Relaxed structures: Hf3TaAl2C2

In Hf3TaAl2C2, every Hf atom was replaced by Ti or Zr. Each began in the structure of Hf3TaAl2C2, and the atoms and the lattice relaxed within its symmetry.

Hf3TaAl2C2 (P-3m1), relaxed in r2SCAN (VASP):
{"group": "P-3m1", "cell": {"a": 3.214, "c": 28.413}, "sites": [["Al", "2d", "1/3", "2/3", 0.127], ["Al", "2d", "1/3", "2/3", 0.6194], ["C", "1a", 0, 0, 0], ["C", "1b", 0, 0, 0.5], ["C", "2c", 0, 0, 0.2539], ["Hf", "2d", "1/3", "2/3", 0.2988], ["Hf", "2d", "1/3", "2/3", 0.79], ["Hf", "2d", "1/3", "2/3", 0.9558], ["Ta", "2d", "1/3", "2/3", 0.4576]]}

Hf3TaAl2C2 (P-3m1), relaxed in PBEsol (VASP):
{"group": "P-3m1", "cell": {"a": 3.2, "c": 28.316}, "sites": [["Al", "2d", "1/3", "2/3", 0.1271], ["Al", "2d", "1/3", "2/3", 0.6193], ["C", "1a", 0, 0, 0], ["C", "1b", 0, 0, 0.5], ["C", "2c", 0, 0, 0.2541], ["Hf", "2d", "1/3", "2/3", 0.2988], ["Hf", "2d", "1/3", "2/3", 0.7899], ["Hf", "2d", "1/3", "2/3", 0.9558], ["Ta", "2d", "1/3", "2/3", 0.458]]}

Hf3TaAl2C2 (P-3m1), relaxed in vdW-DF2 (VASP):
{"group": "P-3m1", "cell": {"a": 3.289, "c": 28.675}, "sites": [["Al", "2d", "1/3", "2/3", 0.127], ["Al", "2d", "1/3", "2/3", 0.6194], ["C", "1a", 0, 0, 0], ["C", "1b", 0, 0, 0.5], ["C", "2c", 0, 0, 0.254], ["Hf", "2d", "1/3", "2/3", 0.2994], ["Hf", "2d", "1/3", "2/3", 0.7905], ["Hf", "2d", "1/3", "2/3", 0.9552], ["Ta", "2d", "1/3", "2/3", 0.4573]]}

Ti3TaAl2C2 (P-3m1), relaxed in PBEsol (VASP):
{"group": "P-3m1", "cell": {"a": 3.046, "c": 27.389}, "sites": [["Al", "2d", "1/3", "2/3", 0.1242], ["Al", "2d", "1/3", "2/3", 0.628], ["C", "1a", 0, 0, 0], ["C", "1b", 0, 0, 0.5], ["C", "2c", 0, 0, 0.2484], ["Ta", "2d", "1/3", "2/3", 0.4542], ["Ti", "2d", "1/3", "2/3", 0.2901], ["Ti", "2d", "1/3", "2/3", 0.7929], ["Ti", "2d", "1/3", "2/3", 0.9585]]}

Ti3TaAl2C2 (P-3m1), relaxed in vdW-DF2 (VASP):
{"group": "P-3m1", "cell": {"a": 3.126, "c": 27.772}, "sites": [["Al", "2d", "1/3", "2/3", 0.1241], ["Al", "2d", "1/3", "2/3", 0.6284], ["C", "1a", 0, 0, 0], ["C", "1b", 0, 0, 0.5], ["C", "2c", 0, 0, 0.2482], ["Ta", "2d", "1/3", "2/3", 0.4535], ["Ti", "2d", "1/3", "2/3", 0.2904], ["Ti", "2d", "1/3", "2/3", 0.7935], ["Ti", "2d", "1/3", "2/3", 0.9581]]}

Zr3TaAl2C2 (P-3m1), relaxed in vdW-DF2 (VASP):
{"group": "P-3m1", "cell": {"a": 3.332, "c": 28.942}, "sites": [["Al", "2d", "1/3", "2/3", 0.1279], ["Al", "2d", "1/3", "2/3", 0.6175], ["C", "1a", 0, 0, 0], ["C", "1b", 0, 0, 0.5], ["C", "2c", 0, 0, 0.2555], ["Ta", "2d", "1/3", "2/3", 0.4586], ["Zr", "2d", "1/3", "2/3", 0.3013], ["Zr", "2d", "1/3", "2/3", 0.789], ["Zr", "2d", "1/3", "2/3", 0.955]]}

Ti3TaAl2C2 (P-3m1), held on the lattice of Hf3TaAl2C2, relaxed in r2SCAN (VASP):
{"group": "P-3m1", "cell": {"a": 3.214, "c": 28.413}, "sites": [["Al", "2d", "1/3", "2/3", 0.1252], ["Al", "2d", "1/3", "2/3", 0.6251], ["C", "1a", 0, 0, 0], ["C", "1b", 0, 0, 0.5], ["C", "2c", 0, 0, 0.2503], ["Ta", "2d", "1/3", "2/3", 0.4565], ["Ti", "2d", "1/3", "2/3", 0.2906], ["Ti", "2d", "1/3", "2/3", 0.7895], ["Ti", "2d", "1/3", "2/3", 0.96]]}

Ti3TaAl2C2 (P-3m1), held on the lattice of Hf3TaAl2C2, relaxed in PBEsol (VASP):
{"group": "P-3m1", "cell": {"a": 3.2, "c": 28.317}, "sites": [["Al", "2d", "1/3", "2/3", 0.1252], ["Al", "2d", "1/3", "2/3", 0.6254], ["C", "1a", 0, 0, 0], ["C", "1b", 0, 0, 0.5], ["C", "2c", 0, 0, 0.2503], ["Ta", "2d", "1/3", "2/3", 0.457], ["Ti", "2d", "1/3", "2/3", 0.2901], ["Ti", "2d", "1/3", "2/3", 0.7891], ["Ti", "2d", "1/3", "2/3", 0.9604]]}

Ti3TaAl2C2 (P-3m1), held on the lattice of Hf3TaAl2C2, relaxed in vdW-DF2 (VASP):
{"group": "P-3m1", "cell": {"a": 3.289, "c": 28.675}, "sites": [["Al", "2d", "1/3", "2/3", 0.1252], ["Al", "2d", "1/3", "2/3", 0.6256], ["C", "1a", 0, 0, 0], ["C", "1b", 0, 0, 0.5], ["C", "2c", 0, 0, 0.2503], ["Ta", "2d", "1/3", "2/3", 0.4562], ["Ti", "2d", "1/3", "2/3", 0.2906], ["Ti", "2d", "1/3", "2/3", 0.7895], ["Ti", "2d", "1/3", "2/3", 0.96]]}
